Relaxed structures from a DFT study of anatase TiO2 with 1 La for Ti and 1 interstitial H in 16 formula units; lowest arrangement found, stress-free

They can include metastable forms, forms that only their symmetry keeps from distorting, and reference structures, such as a clean host or a free molecule. Many lattices were held, and may come from another functional. Learned potentials proposed many of the starting structures, and made any amorphous part.

A crystal, started in the anatase structure (LaTi15HO32), loosely relaxed in PBEsol with the lattice free:
{"group": "Pm", "cell": {"a": 7.544, "b": 7.625, "c": 9.969, "beta": 90.18}, "sites": [["H", "1a", 0.8254, 0, 0.0087], ["La", "1a", 0.012, 0, 0.7471], ["O", "1a", 0.0035, 0, 0.516], ["O", "1a", 0.2488, 0, 0.283], ["O", "1a", 0.2991, 0, 0.6781], ["O", "1a", 0.5088, 0, 0.4772], ["O", "1a", 0.5163, 0, 0.956], ["O", "1a", 0.7219, 0, 0.6745], ["O", "1a", 0.7524, 0, 0.2803], ["O", "1a", 0.9538, 0, 0.9896], ["O", "1b", 0.0019, 0.5, 0.5419], ["O", "1b", 0.0098, 0.5, 0.0251], ["O", "1b", 0.2507, 0.5, 0.2914], ["O", "1b", 0.2559, 0.5, 0.696], ["O", "1b", 0.4858, 0.5, 0.9569], ["O", "1b", 0.5016, 0.5, 0.542], ["O", "1b", 0.7439, 0.5, 0.2921], ["O", "1b", 0.7482, 0.5, 0.6964], ["O", "2c", 0.0021, 0.2894, 0.8238], ["O", "2c", 0.249, 0.2287, 0.0463], ["O", "2c", 0.2529, 0.2537, 0.4476], ["O", "2c", 0.4964, 0.2555, 0.2041], ["O", "2c", 0.5058, 0.2543, 0.802], ["O", "2c", 0.7443, 0.257, 0.05], ["O", "2c", 0.7536, 0.2543, 0.4469], ["O", "2c", 0.9987, 0.251, 0.2161], ["Ti", "1a", 0.2804, 0, 0.4795], ["Ti", "1a", 0.5121, 0, 0.7633], ["Ti", "1a", 0.7656, 0, 0.4773], ["Ti", "1b", 0.0016, 0.5, 0.7347], ["Ti", "1b", 0.2562, 0.5, 0.4909], ["Ti", "1b", 0.5009, 0.5, 0.7488], ["Ti", "1b", 0.7475, 0.5, 0.4925], ["Ti", "2c", 0.0033, 0.2681, 0.0218], ["Ti", "2c", 0.2485, 0.2491, 0.253], ["Ti", "2c", 0.4988, 0.2552, 0.0029], ["Ti", "2c", 0.7433, 0.2528, 0.251]]}

A crystal, started in the anatase structure (LaTi15HO32), relaxed in PBEsol with the lattice free:
{"group": "Pm", "cell": {"a": 7.545, "b": 7.566, "c": 10.018, "beta": 90.54}, "sites": [["H", "1b", 0.3062, 0.5, 0.2561], ["La", "1a", 0.4971, 0, 0.9959], ["O", "1a", 0.2052, 0, 0.9284], ["O", "1a", 0.2571, 0, 0.5343], ["O", "1a", 0.501, 0, 0.7658], ["O", "1a", 0.5106, 0, 0.2361], ["O", "1a", 0.7458, 0, 0.5315], ["O", "1a", 0.7871, 0, 0.9222], ["O", "1a", 0.9809, 0, 0.2072], ["O", "1a", 0.9953, 0, 0.7238], ["O", "1b", 0.0052, 0.5, 0.7958], ["O", "1b", 0.0296, 0.5, 0.21], ["O", "1b", 0.2495, 0.5, 0.5419], ["O", "1b", 0.2535, 0.5, 0.9498], ["O", "1b", 0.4363, 0.5, 0.2644], ["O", "1b", 0.5035, 0.5, 0.7958], ["O", "1b", 0.7599, 0.5, 0.9472], ["O", "1b", 0.7611, 0.5, 0.5449], ["O", "2c", 0.0025, 0.25, 0.4553], ["O", "2c", 0.2469, 0.2289, 0.3002], ["O", "2c", 0.252, 0.2546, 0.6976], ["O", "2c", 0.5037, 0.253, 0.4634], ["O", "2c", 0.5169, 0.2876, 0.0766], ["O", "2c", 0.7492, 0.2552, 0.6975], ["O", "2c", 0.7524, 0.2735, 0.3004], ["O", "2c", 0.9999, 0.2547, 0.0545], ["Ti", "1a", 0.223, 0, 0.7303], ["Ti", "1a", 0.7376, 0, 0.7276], ["Ti", "1a", 0.9941, 0, 0.0147], ["Ti", "1b", 0.0069, 0.5, 0.9998], ["Ti", "1b", 0.25, 0.5, 0.7432], ["Ti", "1b", 0.5064, 0.5, 0.9886], ["Ti", "1b", 0.7574, 0.5, 0.7462], ["Ti", "2c", 0.0056, 0.2528, 0.2554], ["Ti", "2c", 0.2526, 0.2491, 0.5017], ["Ti", "2c", 0.5081, 0.2446, 0.2708], ["Ti", "2c", 0.7574, 0.2537, 0.5023]]}

A crystal, started in the anatase structure (LaTi15HO32), relaxed in r2SCAN+rVV10 with the lattice free:
{"group": "Pm", "cell": {"a": 7.554, "b": 7.574, "c": 10.007, "beta": 90.43}, "sites": [["H", "1b", 0.3116, 0.5, 0.2569], ["La", "1a", 0.494, 0, 0.996], ["O", "1a", 0.2024, 0, 0.9279], ["O", "1a", 0.2569, 0, 0.5338], ["O", "1a", 0.5, 0, 0.7644], ["O", "1a", 0.5152, 0, 0.2375], ["O", "1a", 0.7458, 0, 0.5308], ["O", "1a", 0.7854, 0, 0.9224], ["O", "1a", 0.9795, 0, 0.2079], ["O", "1a", 0.9943, 0, 0.7226], ["O", "1b", 0.0048, 0.5, 0.7951], ["O", "1b", 0.0305, 0.5, 0.2102], ["O", "1b", 0.2497, 0.5, 0.5411], ["O", "1b", 0.2528, 0.5, 0.9498], ["O", "1b", 0.4394, 0.5, 0.2676], ["O", "1b", 0.5031, 0.5, 0.7948], ["O", "1b", 0.7593, 0.5, 0.9474], ["O", "1b", 0.7615, 0.5, 0.5448], ["O", "2c", 0.003, 0.2498, 0.4555], ["O", "2c", 0.2477, 0.228, 0.2994], ["O", "2c", 0.2512, 0.2545, 0.6976], ["O", "2c", 0.5041, 0.2522, 0.464], ["O", "2c", 0.5151, 0.2887, 0.077], ["O", "2c", 0.7491, 0.255, 0.6978], ["O", "2c", 0.7531, 0.2756, 0.3004], ["O", "2c", 0.999, 0.2547, 0.0543], ["Ti", "1a", 0.2212, 0, 0.7298], ["Ti", "1a", 0.7365, 0, 0.7274], ["Ti", "1a", 0.9917, 0, 0.0148], ["Ti", "1b", 0.0069, 0.5, 0.9998], ["Ti", "1b", 0.2494, 0.5, 0.7428], ["Ti", "1b", 0.5065, 0.5, 0.988], ["Ti", "1b", 0.7572, 0.5, 0.7461], ["Ti", "2c", 0.0062, 0.2529, 0.2553], ["Ti", "2c", 0.2532, 0.2489, 0.5015], ["Ti", "2c", 0.5095, 0.2445, 0.2714], ["Ti", "2c", 0.7582, 0.2538, 0.5024]]}

A crystal, started in the anatase structure (LaTi15HO32), relaxed in LDA with the lattice free:
{"group": "Pm", "cell": {"a": 7.468, "b": 7.512, "c": 9.906, "beta": 90.59}, "sites": [["H", "1b", 0.2922, 0.5, 0.2385], ["La", "1a", 0.4949, 0, 0.9937], ["O", "1a", 0.2007, 0, 0.9271], ["O", "1a", 0.2648, 0, 0.5336], ["O", "1a", 0.4981, 0, 0.7641], ["O", "1a", 0.511, 0, 0.2383], ["O", "1a", 0.7389, 0, 0.5293], ["O", "1a", 0.7872, 0, 0.9205], ["O", "1a", 0.9793, 0, 0.2106], ["O", "1a", 0.9936, 0, 0.7175], ["O", "1b", 0.0062, 0.5, 0.7994], ["O", "1b", 0.0363, 0.5, 0.2122], ["O", "1b", 0.2461, 0.5, 0.5434], ["O", "1b", 0.2553, 0.5, 0.9552], ["O", "1b", 0.4254, 0.5, 0.2365], ["O", "1b", 0.5033, 0.5, 0.8019], ["O", "1b", 0.7602, 0.5, 0.951], ["O", "1b", 0.7688, 0.5, 0.5471], ["O", "2c", 0.0035, 0.2462, 0.4569], ["O", "2c", 0.2488, 0.2283, 0.3004], ["O", "2c", 0.2532, 0.2549, 0.6993], ["O", "2c", 0.504, 0.2659, 0.4619], ["O", "2c", 0.5329, 0.28, 0.076], ["O", "2c", 0.7462, 0.2556, 0.699], ["O", "2c", 0.7533, 0.2776, 0.3012], ["O", "2c", 0.9985, 0.254, 0.0564], ["Ti", "1a", 0.2234, 0, 0.7289], ["Ti", "1a", 0.737, 0, 0.726], ["Ti", "1a", 0.9916, 0, 0.0165], ["Ti", "1b", 0.0053, 0.5, 0.0023], ["Ti", "1b", 0.2519, 0.5, 0.7463], ["Ti", "1b", 0.5052, 0.5, 0.9987], ["Ti", "1b", 0.7561, 0.5, 0.7496], ["Ti", "2c", 0.0033, 0.2521, 0.2568], ["Ti", "2c", 0.254, 0.2502, 0.5026], ["Ti", "2c", 0.5056, 0.2447, 0.2686], ["Ti", "2c", 0.7575, 0.255, 0.5028]]}
